Relaxed structures from a DFT study of these cases:
- 2,2,6,6-tetramethyl-3,5-heptanedione (enol) adsorbed on amorphous Si3N4 with 4.3 NH2 and 4.3 NH per nm²
- the reaction Hthd → thd* + H* (by O-H scission, opening one of the surface's Si-N bonds; Hthd = 2,2,6,6-tetramethyl-3,5-heptanedione (enol)) on amorphous Si3N4 with 4.3 NH2 and 4.3 NH per nm²
- the reaction NH2* + Hthd → thd* + NH3 (Hthd = 2,2,6,6-tetramethyl-3,5-heptanedione (enol)) on amorphous Si3N4 with 4.3 NH2 and 4.3 NH per nm²

They can include metastable forms and reference structures, such as a clean host or a free molecule. Learned potentials proposed many of the starting structures, and made any amorphous part.

A slab (C11H73N91O2Si62), relaxed in r2SCAN+rVV10 with the first 78 atoms held:
239
Lattice="14.8504 0 0 -0.2059 15.6823 0 0 0 32.5" pbc="T T F"
H 13.02 4.703 6
H 5.492 12.544 6
H 11.577 2.737 6.169
H 2.224 5.796 6.18
H 4.048 10.578 6.169
H 9.546 13.637 6.18
H 4.895 0.087 6.398
H 6.408 2.757 6.418
H 12.217 7.928 6.398
H 13.73 10.598 6.418
H 0.223 4.558 6.589
H 7.545 12.399 6.589
H 4.157 3.87 6.727
H 11.479 11.711 6.727
H 0.017 7.137 6.786
H 7.34 14.978 6.786
Si 12.192 3.86 6.898
Si 4.664 11.701 6.898
H 9.923 7.277 7.009
H 2.395 15.118 7.009
H 13.265 0.943 7.179
H 5.736 8.784 7.179
N 12.342 7.451 7.282
N 4.814 15.292 7.282
H 1.965 1.413 7.474
N 8.97 2.868 7.483
N 0.587 4.529 7.536
Si 2.178 5.07 7.478
H 9.287 9.254 7.474
N 1.441 10.709 7.483
N 7.909 12.37 7.536
Si 9.501 12.911 7.478
N 3.631 4.099 7.553
H 8.647 6.42 7.608
H 5.314 6.986 7.606
N 10.953 11.94 7.553
H 1.118 14.262 7.608
H 12.636 14.827 7.606
Si 7.124 2.7 7.714
N 10.98 4.927 7.706
Si 14.446 10.541 7.714
N 3.452 12.768 7.706
N 5.484 6.014 7.828
N 12.807 13.855 7.828
Si 10.975 6.671 7.867
Si 13.918 7.426 7.882
Si 3.447 14.512 7.867
Si 6.389 15.267 7.882
N 8.33 5.551 8.019
N 0.802 13.392 8.019
N 13.073 3.293 8.275
N 5.545 11.134 8.275
N 2.119 1.667 8.433
Si 9.514 4.366 8.401
N 9.441 9.508 8.433
Si 1.986 12.207 8.401
N 6.909 1.189 8.522
Si 13.011 1.568 8.501
N 14.232 9.03 8.522
Si 5.483 9.409 8.501
Si 4.238 5.205 8.707
Si 11.56 13.046 8.707
Si 14.318 4.451 8.774
Si 6.811 5.541 8.783
N 2.79 6.118 8.839
Si 6.79 12.292 8.774
Si 14.133 13.382 8.783
N 10.112 13.959 8.839
Si 9.845 1.893 8.914
N 6.641 3.792 8.904
Si 2.317 9.735 8.914
N 13.963 11.633 8.904
N 11.346 1.037 8.985
N 3.818 8.878 8.985
N 14.023 6.166 9.137
N 6.495 14.007 9.137
N 10.729 7.092 9.543
N 3.201 14.934 9.543
Si 3.139 1.024 9.627
N 14.39 1.182 9.556
Si 0.967 2.201 9.614
Si 10.46 8.867 9.63
N 6.861 9.006 9.553
Si 8.281 10.033 9.612
N 9.863 3.391 9.788
Si 2.9 7.542 9.841
N 2.305 11.228 9.803
Si 10.221 15.39 9.83
N 9.024 0.708 9.882
N 1.499 8.557 9.904
N 4.625 1.68 9.995
Si 5.542 3.093 10.036
N 0.451 3.797 9.995
N 11.936 9.543 10.025
N 7.769 11.63 9.996
Si 12.87 10.945 10.052
Si 7.381 1.083 10.214
Si 14.704 8.933 10.231
N 4.683 4.534 10.338
N 6.429 6.382 10.312
N 12.001 12.383 10.337
N 13.735 14.254 10.293
N 2.15 1.861 10.803
Si 13.804 6.341 10.823
N 9.463 9.702 10.807
Si 6.269 14.18 10.823
Si 14.517 0.048 10.887
Si 6.987 7.871 10.893
N 6.788 2.479 11.094
Si 11.028 6.255 11.102
Si 3.497 14.097 11.098
N 13.674 7.95 11.24
N 14.094 10.329 11.15
N 6.361 0.107 11.254
N 12.513 5.322 11.268
N 4.98 13.16 11.269
Si 10.19 3.414 11.449
N 10.822 15.226 11.45
Si 5.735 5.36 11.504
N 3.519 7.358 11.451
Si 2.617 11.251 11.479
Si 13.032 13.246 11.481
Si 4.932 1.011 11.612
Si 0.714 4.344 11.618
N 0.396 5.98 11.605
N 8.426 7.307 11.619
Si 12.251 8.845 11.623
Si 8.019 12.174 11.621
N 7.715 13.812 11.595
N 0.904 15.166 11.598
N 11.716 2.663 11.831
N 9.96 5.092 11.761
N 4.152 10.496 11.83
N 2.422 12.939 11.756
N 11.077 7.665 12.147
N 3.552 15.511 12.136
N 2.325 4.318 12.2
N 6.159 8.591 12.249
N 9.63 12.165 12.23
N 13.691 0.747 12.261
Si 11.938 0.949 12.27
Si 2.698 2.661 12.251
Si 4.402 8.777 12.264
Si 10.009 10.498 12.253
N 14.476 12.641 12.334
Si 12.745 3.982 12.399
N 7.178 4.746 12.368
Si 8.525 5.779 12.424
Si 5.192 11.811 12.394
Si 0.994 13.646 12.405
N 9.09 2.642 12.509
Si 7.453 3.063 12.537
Si 3.12 5.905 12.537
H 0.501 6.463 12.49
Si 10.409 13.776 12.521
H 7.831 14.297 12.477
N 4.344 2.33 12.582
N 14.408 3.465 12.58
N 11.669 10.167 12.61
N 1.513 10.557 12.618
Si -0.119 10.975 12.59
N 6.862 11.299 12.58
Si 2.15 0.126 12.829
Si 9.464 7.954 12.842
N 4.773 5.649 12.882
N 12.065 13.545 12.853
Si 14.701 1.882 13.221
H 9.505 2.058 13.227
Si 7.16 9.714 13.221
N 1.626 1.706 13.312
N 8.946 9.543 13.32
H 1.881 9.855 13.257
H 4.806 2.609 13.44
H 11.903 10.139 13.593
H 5.111 5.219 13.729
H 12.402 13.074 13.673
N 11.334 0.917 13.903
N 2.212 6.35 13.895
N 8.999 6.636 13.881
N 3.787 8.753 13.869
N 9.476 14.3 13.854
N 1.468 14.491 13.864
N 6.752 2.502 14.027
N 12.319 4.569 13.958
N 4.771 12.386 13.964
H 11.407 4.982 14.08
O 13.997 10.645 14.098
H 3.824 12.716 14.094
H 6.835 1.513 14.231
H 1.952 7.277 14.208
H 9.467 15.252 14.183
H 1.603 5.647 14.283
H 11.573 0.068 14.404
H 11.749 1.686 14.423
H 3.87 7.883 14.38
H 4.185 9.5 14.424
H 8.892 13.658 14.363
H 11.663 11.734 14.527
H 9.568 6.258 14.624
H 13.858 13.644 14.643
H 2.039 14.101 14.599
H 5.055 11.794 14.734
N 14.058 1.801 14.829
H 7.052 3.022 14.842
H 12.588 4.009 14.754
N 6.523 9.622 14.83
O 0.974 8.585 14.975
H 13.913 0.85 15.148
H 6.303 8.675 15.115
C 14.263 11.045 15.357
H 14.662 2.259 15.502
H 7.152 10.016 15.519
C 11.832 11.658 15.595
C 13.64 13.468 15.693
H 11.583 10.638 15.901
C 1.114 9.301 15.959
C 13.264 12.011 16.023
H 12.828 14.134 16.004
C 0.435 10.567 16.109
H 11.132 12.337 16.084
H 3.095 7.326 16.168
H 14.542 13.748 16.241
H 3.797 9.746 16.567
H 1.595 6.724 16.846
C 2.421 7.416 17.017
H 0.545 11.031 17.073
C 1.914 8.841 17.201
C 3.098 9.797 17.404
H 2.772 10.834 17.51
C 13.271 11.886 17.556
H 2.956 7.102 17.916
H 13.104 10.857 17.877
H 14.197 12.247 18.005
H 12.464 12.505 17.955
H 0.099 8.291 18.282
H 3.641 9.521 18.312
C 1.012 8.868 18.447
H 0.726 9.878 18.742
H 1.548 8.419 19.286

A slab (C11H73N91O2Si62), relaxed in r2SCAN+rVV10 with the first 78 atoms held:
239
Lattice="14.8504 0 0 -0.2059 15.6823 0 0 0 32.5" pbc="T T F"
H 13.02 4.703 6
H 5.492 12.544 6
H 11.577 2.737 6.169
H 2.224 5.796 6.18
H 4.048 10.578 6.169
H 9.546 13.637 6.18
H 4.895 0.087 6.398
H 6.408 2.757 6.418
H 12.217 7.928 6.398
H 13.73 10.598 6.418
H 0.223 4.558 6.589
H 7.545 12.399 6.589
H 4.157 3.87 6.727
H 11.479 11.711 6.727
H 0.017 7.137 6.786
H 7.34 14.978 6.786
Si 12.192 3.86 6.898
Si 4.664 11.701 6.898
H 9.923 7.277 7.009
H 2.395 15.118 7.009
H 13.265 0.943 7.178
H 5.736 8.784 7.178
N 12.342 7.451 7.282
N 4.814 15.292 7.282
H 1.965 1.413 7.474
N 8.97 2.868 7.483
N 0.587 4.529 7.536
Si 2.178 5.07 7.478
H 9.287 9.254 7.474
N 1.441 10.709 7.483
N 7.909 12.37 7.536
Si 9.501 12.911 7.478
N 3.631 4.099 7.553
H 8.647 6.42 7.608
H 5.314 6.986 7.606
N 10.953 11.94 7.553
H 1.118 14.262 7.608
H 12.636 14.827 7.606
Si 7.124 2.7 7.714
N 10.98 4.927 7.706
Si 14.446 10.541 7.714
N 3.452 12.768 7.706
N 5.484 6.014 7.828
N 12.807 13.855 7.828
Si 10.975 6.671 7.867
Si 13.918 7.426 7.882
Si 3.447 14.512 7.867
Si 6.389 15.267 7.882
N 8.33 5.551 8.019
N 0.802 13.392 8.019
N 13.073 3.293 8.275
N 5.545 11.134 8.275
N 2.119 1.667 8.433
Si 9.514 4.366 8.401
N 9.441 9.508 8.433
Si 1.986 12.207 8.401
N 6.909 1.189 8.522
Si 13.011 1.568 8.501
N 14.232 9.03 8.522
Si 5.483 9.41 8.501
Si 4.238 5.205 8.708
Si 11.56 13.046 8.708
Si 14.318 4.451 8.774
Si 6.811 5.541 8.783
N 2.79 6.118 8.839
Si 6.79 12.292 8.774
Si 14.133 13.382 8.783
N 10.112 13.959 8.839
Si 9.845 1.893 8.914
N 6.641 3.792 8.904
Si 2.317 9.734 8.914
N 13.964 11.633 8.904
N 11.346 1.037 8.985
N 3.818 8.878 8.985
N 14.023 6.166 9.137
N 6.495 14.007 9.137
N 10.729 7.092 9.543
N 3.201 14.934 9.543
Si 3.14 1.026 9.627
N 14.39 1.181 9.557
Si 0.967 2.205 9.617
Si 10.457 8.866 9.634
N 6.856 9.006 9.56
Si 8.278 10.031 9.612
N 9.855 3.391 9.785
Si 2.903 7.545 9.84
N 2.315 11.229 9.798
Si 10.221 15.387 9.832
N 9.026 0.709 9.888
N 1.499 8.552 9.897
N 4.626 1.68 9.995
Si 5.542 3.094 10.036
N 0.447 3.803 10.006
N 11.925 9.551 10.038
Si 12.873 10.941 10.048
N 7.771 11.63 9.994
Si 7.381 1.084 10.215
Si 14.701 8.919 10.22
N 4.68 4.534 10.34
N 6.43 6.38 10.315
N 12.004 12.379 10.344
N 13.738 14.242 10.303
N 2.153 1.869 10.804
Si 13.799 6.336 10.822
N 9.455 9.697 10.81
Si 6.273 14.183 10.823
Si 14.516 0.043 10.886
Si 6.982 7.87 10.901
N 6.786 2.48 11.096
Si 11.026 6.256 11.104
N 14.109 10.318 11.12
Si 3.5 14.101 11.097
N 13.657 7.945 11.212
N 6.361 0.11 11.255
N 12.508 5.317 11.268
N 4.983 13.165 11.269
Si 10.181 3.408 11.442
N 10.831 15.209 11.449
Si 5.737 5.356 11.505
N 3.523 7.37 11.453
Si 2.638 11.258 11.467
Si 13.042 13.228 11.494
Si 4.93 1.016 11.613
Si 0.7 4.356 11.634
N 0.382 5.992 11.637
N 8.422 7.306 11.628
Si 12.253 8.844 11.633
Si 8.028 12.177 11.617
N 7.72 13.814 11.593
N 0.904 15.159 11.592
N 11.709 2.642 11.793
N 9.957 5.088 11.758
N 4.171 10.505 11.828
N 2.427 12.94 11.754
N 3.55 15.515 12.135
N 2.311 4.331 12.228
N 11.075 7.665 12.151
N 9.639 12.164 12.226
N 13.692 0.749 12.259
Si 11.937 0.939 12.26
Si 2.692 2.67 12.257
N 6.156 8.59 12.265
Si 4.402 8.787 12.277
Si 10.011 10.495 12.253
N 14.487 12.603 12.34
Si 12.72 3.962 12.381
N 7.177 4.744 12.374
Si 8.525 5.777 12.429
Si 5.207 11.819 12.394
Si 0.994 13.636 12.402
N 9.089 2.646 12.516
Si 7.451 3.061 12.542
Si 3.124 5.919 12.539
H 0.35 6.451 12.545
Si 10.428 13.763 12.532
H 7.843 14.3 12.473
N 4.337 2.334 12.583
N 14.388 3.475 12.593
N 11.671 10.169 12.63
N 1.542 10.539 12.591
Si -0.095 10.926 12.559
N 6.874 11.301 12.577
Si 2.143 0.129 12.82
Si 9.465 7.951 12.848
N 4.772 5.644 12.879
N 12.086 13.536 12.879
Si 14.691 1.886 13.223
H 9.503 2.039 13.216
Si 7.165 9.718 13.226
H 1.949 9.868 13.238
N 1.615 1.709 13.306
N 8.951 9.542 13.325
H 4.804 2.621 13.436
H 11.844 10.087 13.624
H 5.114 5.245 13.739
H 12.426 13.089 13.714
N 11.328 0.916 13.892
N 12.195 4.485 13.938
N 2.284 6.433 13.934
N 9.005 6.63 13.886
N 3.761 8.797 13.885
N 9.486 14.287 13.859
N 1.463 14.497 13.856
N 6.748 2.495 14.028
H 11.227 4.765 14.005
H 1.995 7.397 14.007
O 14.076 10.373 13.984
N 4.79 12.407 13.958
H 3.862 12.788 14.08
H 6.826 1.505 14.229
H 1.523 5.836 14.215
O 14.519 7.483 14.232
H 9.473 15.237 14.192
H 11.569 0.069 14.395
H 11.749 1.683 14.409
H 3.831 7.944 14.426
H 4.168 9.554 14.424
H 8.903 13.642 14.364
H 9.588 6.254 14.62
H 14.279 12.955 14.622
H 2.024 14.123 14.606
H 12.455 3.893 14.716
H 5.053 11.821 14.74
N 14.044 1.812 14.83
H 7.041 3.013 14.846
N 6.521 9.639 14.83
H 11.895 11.734 14.836
H 14.414 5.099 14.919
H 6.296 8.697 15.127
H 13.949 0.862 15.172
C 14.078 10.255 15.315
C 14.387 7.733 15.424
H 14.625 2.318 15.489
H 7.138 10.046 15.522
C 14.443 12.716 15.667
H 12.186 6.265 15.756
H 0.665 12.558 15.807
C 14.726 5.271 15.948
C 12.15 11.688 15.894
H 0.965 5.226 16.018
C 14.265 9.075 15.958
C 13.66 11.488 16.121
H 11.582 10.866 16.335
H 14.154 13.586 16.261
H 11.821 12.622 16.359
C 14.203 6.606 16.473
H 14.326 4.463 16.567
C 12.682 6.514 16.695
H 14.191 9.132 17.028
H 12.279 7.457 17.073
H 12.464 5.732 17.428
H 1.103 7.175 17.647
C 13.885 11.326 17.628
C 0.055 6.908 17.803
H 0.078 11.105 17.857
H 13.256 10.549 18.065
H 13.625 12.267 18.118
H 0.028 6.013 18.428
H 14.427 7.708 18.37

A slab (H56N92Si62), relaxed in r2SCAN+rVV10 with the first 78 atoms held:
210
Lattice="14.8504 0 0 -0.2059 15.6823 0 0 0 32.5" pbc="T T F"
H 13.02 4.703 6
H 5.492 12.544 6
H 11.577 2.737 6.169
H 2.224 5.796 6.18
H 4.048 10.578 6.169
H 9.546 13.637 6.18
H 4.895 0.087 6.398
H 6.408 2.757 6.418
H 12.217 7.928 6.398
H 13.73 10.598 6.418
H 0.223 4.558 6.589
H 7.545 12.399 6.589
H 4.157 3.87 6.727
H 11.479 11.711 6.727
H 0.017 7.137 6.786
H 7.34 14.978 6.786
Si 12.192 3.86 6.898
Si 4.664 11.701 6.898
H 9.923 7.277 7.009
H 2.395 15.118 7.009
H 13.265 0.943 7.178
H 5.736 8.784 7.178
N 12.342 7.451 7.282
N 4.814 15.292 7.282
H 1.965 1.413 7.474
N 8.97 2.868 7.483
N 0.587 4.529 7.536
Si 2.178 5.07 7.478
H 9.287 9.254 7.474
N 1.441 10.709 7.483
N 7.909 12.37 7.536
Si 9.501 12.911 7.478
N 3.631 4.099 7.553
H 8.647 6.42 7.608
H 5.314 6.986 7.606
N 10.953 11.94 7.553
H 1.118 14.262 7.608
H 12.636 14.827 7.606
Si 7.124 2.7 7.714
N 10.98 4.927 7.706
Si 14.446 10.541 7.714
N 3.452 12.768 7.706
N 5.484 6.014 7.828
N 12.807 13.855 7.828
Si 10.975 6.671 7.867
Si 13.918 7.426 7.882
Si 3.447 14.512 7.867
Si 6.389 15.267 7.882
N 8.33 5.551 8.019
N 0.802 13.392 8.019
N 13.073 3.293 8.276
N 5.545 11.134 8.276
N 2.119 1.667 8.433
Si 9.514 4.366 8.401
N 9.441 9.508 8.433
Si 1.986 12.207 8.401
N 6.909 1.189 8.522
Si 13.011 1.568 8.501
N 14.232 9.03 8.522
Si 5.483 9.41 8.501
Si 4.238 5.205 8.708
Si 11.56 13.046 8.708
Si 14.318 4.451 8.774
Si 6.811 5.541 8.783
N 2.79 6.118 8.84
Si 6.79 12.292 8.774
Si 14.133 13.382 8.783
N 10.112 13.959 8.84
Si 9.845 1.893 8.914
N 6.641 3.792 8.904
Si 2.317 9.734 8.914
N 13.964 11.633 8.904
N 11.346 1.037 8.985
N 3.818 8.878 8.985
N 14.023 6.166 9.137
N 6.495 14.007 9.137
N 10.729 7.092 9.543
N 3.201 14.934 9.543
Si 3.139 1.027 9.628
N 14.388 1.168 9.56
Si 0.962 2.193 9.615
Si 10.461 8.868 9.628
N 6.86 9.009 9.56
Si 8.284 10.034 9.616
N 9.862 3.391 9.788
Si 2.902 7.545 9.838
N 2.334 11.232 9.788
Si 10.224 15.386 9.838
N 9.028 0.708 9.889
N 1.5 8.55 9.891
N 4.623 1.684 10.003
Si 5.544 3.095 10.041
N 0.448 3.791 9.996
N 11.945 9.525 9.999
Si 12.865 10.936 10.039
N 7.771 11.632 9.996
Si 7.383 1.085 10.217
Si 14.704 8.925 10.216
N 4.678 4.534 10.344
N 6.42 6.386 10.316
N 12 12.375 10.343
N 13.742 14.227 10.316
N 2.148 1.866 10.807
Si 13.797 6.344 10.823
N 9.471 9.707 10.807
Si 6.269 14.186 10.823
Si 14.513 0.032 10.897
Si 6.986 7.873 10.896
N 6.795 2.486 11.093
Si 11.021 6.258 11.101
N 14.113 10.325 11.094
Si 3.493 14.1 11.1
N 6.357 0.113 11.255
N 12.507 5.325 11.269
N 13.679 7.954 11.254
N 4.979 13.166 11.269
Si 10.184 3.415 11.45
Si 5.721 5.369 11.511
N 3.518 7.37 11.458
Si 2.656 11.258 11.45
Si 13.043 13.21 11.511
N 10.84 15.211 11.458
Si 4.925 1.012 11.618
Si 0.705 4.342 11.619
N 0.393 5.976 11.591
N 8.426 7.309 11.617
Si 12.247 8.853 11.615
Si 8.026 12.183 11.619
N 7.715 13.817 11.591
N 0.898 15.151 11.617
N 11.711 2.663 11.834
N 9.952 5.093 11.761
N 4.182 10.504 11.833
N 2.424 12.936 11.76
N 11.074 7.671 12.142
N 3.546 15.511 12.142
N 2.309 4.331 12.238
N 9.631 12.172 12.238
N 13.69 0.747 12.265
Si 11.939 0.948 12.274
Si 2.692 2.664 12.26
N 6.162 8.588 12.264
Si 4.411 8.789 12.274
Si 10.014 10.505 12.26
Si 12.738 3.984 12.398
N 7.162 4.753 12.379
Si 8.517 5.784 12.426
Si 5.21 11.825 12.398
N 14.486 12.594 12.377
Si 0.99 13.625 12.426
N 9.085 2.643 12.511
Si 7.449 3.069 12.541
Si 3.103 5.924 12.54
H 0.53 6.462 12.471
N 1.557 10.494 12.517
Si -0.082 10.91 12.541
Si 10.425 13.765 12.54
H 7.852 14.304 12.47
N 4.341 2.337 12.585
N 14.401 3.465 12.58
N 11.662 10.177 12.583
N 6.872 11.306 12.58
Si 2.143 0.118 12.841
Si 9.465 7.959 12.84
N 4.754 5.664 12.899
N 12.076 13.503 12.899
Si 14.695 1.883 13.223
H 9.504 2.072 13.236
Si 7.167 9.724 13.223
H 1.969 9.904 13.231
N 1.621 1.704 13.316
N 8.943 9.545 13.316
H 4.789 2.578 13.462
H 12.12 10.438 13.45
H 5.082 5.176 13.719
H 12.405 13.015 13.719
N 2.137 6.476 13.838
N 9.46 14.316 13.838
N 11.334 0.921 13.908
N 8.996 6.642 13.88
N 3.809 8.762 13.908
N 1.467 14.482 13.88
N 6.759 2.511 14.037
N 12.314 4.578 13.958
N 14.069 10.342 14.03
N 4.784 12.417 13.957
H 11.399 4.991 14.068
H 3.867 12.823 14.071
H 2.178 7.419 14.19
H 14.158 9.352 14.225
H 9.495 15.261 14.187
H 6.919 1.542 14.282
H 11.585 0.077 14.413
H 11.746 1.694 14.422
H 1.615 5.826 14.4
H 4.065 7.921 14.414
H 4.215 9.539 14.42
H 8.93 13.668 14.397
H 9.561 6.265 14.627
H 2.032 14.106 14.627
H 12.558 3.998 14.749
H 5.035 11.84 14.748
N 14.049 1.818 14.83
H 7.006 3.085 14.833
N 6.523 9.656 14.831
H 14.381 10.856 14.844
H 13.922 0.871 15.167
H 6.386 8.708 15.162
H 14.642 2.3 15.496
H 7.124 10.125 15.499

A slab (C11H73N91O2Si62), relaxed in r2SCAN+rVV10 with the first 78 atoms held:
239
Lattice="14.8504 0 0 -0.2059 15.6823 0 0 0 32.5" pbc="T T F"
H 13.02 4.703 6
H 5.492 12.544 6
H 11.577 2.737 6.169
H 2.224 5.796 6.18
H 4.048 10.578 6.169
H 9.546 13.637 6.18
H 4.895 0.087 6.398
H 6.408 2.757 6.418
H 12.217 7.928 6.398
H 13.73 10.598 6.418
H 0.223 4.558 6.589
H 7.545 12.399 6.589
H 4.157 3.87 6.727
H 11.479 11.711 6.727
H 0.017 7.137 6.786
H 7.34 14.978 6.786
Si 12.192 3.86 6.898
Si 4.664 11.701 6.898
H 9.923 7.277 7.009
H 2.395 15.118 7.009
H 13.265 0.943 7.179
H 5.736 8.784 7.179
N 12.342 7.451 7.282
N 4.814 15.292 7.282
H 1.965 1.413 7.474
N 8.97 2.868 7.483
N 0.587 4.529 7.536
Si 2.178 5.07 7.478
H 9.287 9.254 7.474
N 1.441 10.709 7.483
N 7.909 12.37 7.536
Si 9.501 12.911 7.478
N 3.631 4.099 7.553
H 8.647 6.42 7.608
H 5.314 6.986 7.606
N 10.953 11.94 7.553
H 1.118 14.262 7.608
H 12.636 14.827 7.606
Si 7.124 2.7 7.714
N 10.98 4.927 7.706
Si 14.446 10.541 7.714
N 3.452 12.768 7.706
N 5.484 6.014 7.828
N 12.807 13.855 7.828
Si 10.975 6.671 7.867
Si 13.918 7.426 7.882
Si 3.447 14.512 7.867
Si 6.389 15.267 7.882
N 8.33 5.551 8.019
N 0.802 13.392 8.019
N 13.073 3.293 8.275
N 5.545 11.134 8.275
N 2.119 1.667 8.433
Si 9.514 4.366 8.401
N 9.441 9.508 8.433
Si 1.986 12.207 8.401
N 6.909 1.189 8.522
Si 13.011 1.568 8.501
N 14.232 9.03 8.522
Si 5.483 9.409 8.501
Si 4.238 5.205 8.707
Si 11.56 13.046 8.707
Si 14.318 4.451 8.774
Si 6.811 5.541 8.783
N 2.79 6.118 8.839
Si 6.79 12.292 8.774
Si 14.133 13.382 8.783
N 10.112 13.959 8.839
Si 9.845 1.893 8.914
N 6.641 3.792 8.904
Si 2.317 9.735 8.914
N 13.963 11.633 8.904
N 11.346 1.037 8.985
N 3.818 8.878 8.985
N 14.023 6.166 9.137
N 6.495 14.007 9.137
N 10.729 7.092 9.543
N 3.201 14.934 9.543
Si 3.138 1.024 9.63
N 14.388 1.165 9.559
Si 0.961 2.191 9.616
Si 10.452 8.862 9.638
N 6.856 9.006 9.56
Si 8.28 10.032 9.613
N 9.844 3.394 9.785
Si 2.898 7.546 9.838
N 2.325 11.231 9.788
Si 10.228 15.388 9.847
N 9.029 0.711 9.894
N 1.495 8.558 9.9
N 4.621 1.686 9.998
Si 5.54 3.097 10.036
N 0.44 3.786 10.005
N 11.932 9.531 9.99
Si 12.845 10.934 10.008
N 7.768 11.63 9.994
Si 7.383 1.084 10.216
Si 14.688 8.915 10.218
N 4.676 4.535 10.344
N 6.424 6.384 10.316
N 11.997 12.373 10.339
N 13.743 14.225 10.307
N 2.145 1.863 10.811
Si 13.8 6.334 10.821
N 9.449 9.692 10.812
Si 6.289 14.182 10.828
Si 14.513 0.026 10.893
Si 6.991 7.871 10.898
N 6.777 2.479 11.101
Si 11.034 6.289 11.114
N 14.012 10.289 11.139
Si 3.515 14.098 11.096
N 13.671 7.936 11.23
N 6.362 0.11 11.252
N 12.511 5.328 11.283
N 4.998 13.163 11.268
Si 10.174 3.429 11.439
Si 2.661 11.259 11.449
Si 5.723 5.369 11.51
N 3.515 7.363 11.455
Si 13.076 13.179 11.496
N 10.841 15.224 11.471
Si 4.935 1.017 11.613
Si 0.697 4.332 11.63
N 0.388 5.965 11.604
N 8.429 7.305 11.626
Si 12.3 8.919 11.633
Si 8.031 12.177 11.618
N 7.732 13.815 11.601
N 0.896 15.142 11.614
N 11.696 2.663 11.789
N 9.965 5.107 11.761
N 4.186 10.496 11.814
N 2.452 12.935 11.752
N 11.088 7.72 12.144
N 3.554 15.515 12.131
N 9.636 12.152 12.227
N 13.688 0.75 12.261
Si 11.933 0.961 12.281
Si 2.688 2.656 12.265
N 2.299 4.319 12.256
N 6.159 8.579 12.265
Si 4.412 8.786 12.266
Si 9.986 10.476 12.277
N 14.531 12.567 12.318
Si 12.715 3.951 12.378
N 7.166 4.753 12.376
Si 8.524 5.781 12.43
Si 5.213 11.816 12.393
Si 1.013 13.61 12.412
N 9.085 2.674 12.523
Si 7.442 3.07 12.544
Si 3.103 5.92 12.541
H 0.537 6.472 12.47
N 1.565 10.514 12.53
Si 10.452 13.735 12.529
H 7.881 14.292 12.487
N 4.331 2.327 12.594
N 14.382 3.453 12.599
Si -0.083 10.876 12.56
N 6.873 11.298 12.577
N 11.632 10.159 12.691
Si 2.152 0.101 12.83
H 12.074 11.062 12.849
N 4.753 5.653 12.896
Si 9.471 7.953 12.852
N 12.079 13.308 12.864
H 1.937 9.775 13.117
Si 14.705 1.858 13.217
H 9.478 2.038 13.207
Si 7.157 9.716 13.227
N 1.61 1.681 13.318
N 8.923 9.527 13.327
H 4.806 2.615 13.443
H 5.088 5.183 13.724
H 12.503 13.615 13.739
N 2.143 6.481 13.836
N 9.523 14.35 13.825
N 11.395 1.007 13.931
N 9.01 6.628 13.886
N 3.789 8.771 13.891
N 1.501 14.463 13.865
N 6.742 2.493 14.028
N 12.186 4.33 13.989
H 11.278 4.781 14.017
N 14.201 10.118 13.986
N 4.773 12.384 13.958
H 3.831 12.724 14.085
H 6.821 1.497 14.204
H 2.154 7.435 14.159
H 13.226 10.044 14.231
H 9.764 15.269 14.181
H 11.57 1.937 14.308
H 1.635 5.835 14.416
H 4.04 7.943 14.419
H 4.159 9.569 14.398
H 11.914 0.356 14.518
H 12.836 4.905 14.51
H 9.216 13.706 14.537
H 9.579 6.248 14.627
H 2.094 14.089 14.591
H 5.066 11.813 14.739
O 14.161 1.768 14.788
H 7.074 2.984 14.848
N 6.506 9.658 14.832
H -0.065 10.185 14.805
H 0.453 4.037 14.946
O 13.134 14.778 15.103
H 6.357 8.714 15.169
H 13.202 12.217 15.412
H 2.001 3.361 15.458
H 7.111 10.125 15.498
C 1.057 3.774 15.816
H 0.779 12.644 15.78
C 14.747 1.532 15.965
C 13.879 14.792 16.079
H 13.185 3.616 16.368
H 1.266 4.682 16.387
C 14.787 0.297 16.529
C 13.025 12.472 16.456
H 11.998 12.831 16.544
C 0.321 2.783 16.723
C 0.597 12.974 16.805
C 14.021 13.521 16.943
H 13.126 11.563 17.055
H 1.347 13.725 17.063
C 13.857 3.431 17.207
H 0.455 0.22 17.471
H 0.728 12.118 17.473
H 2.11 1.94 17.633
H 14.077 4.38 17.701
C 1.206 2.475 17.931
H 13.347 2.779 17.919
H 1.508 3.413 18.4
C 13.732 13.844 18.417
H 12.767 14.343 18.53
H 0.682 1.887 18.685
H 14.498 14.478 18.865
H 13.699 12.914 18.988
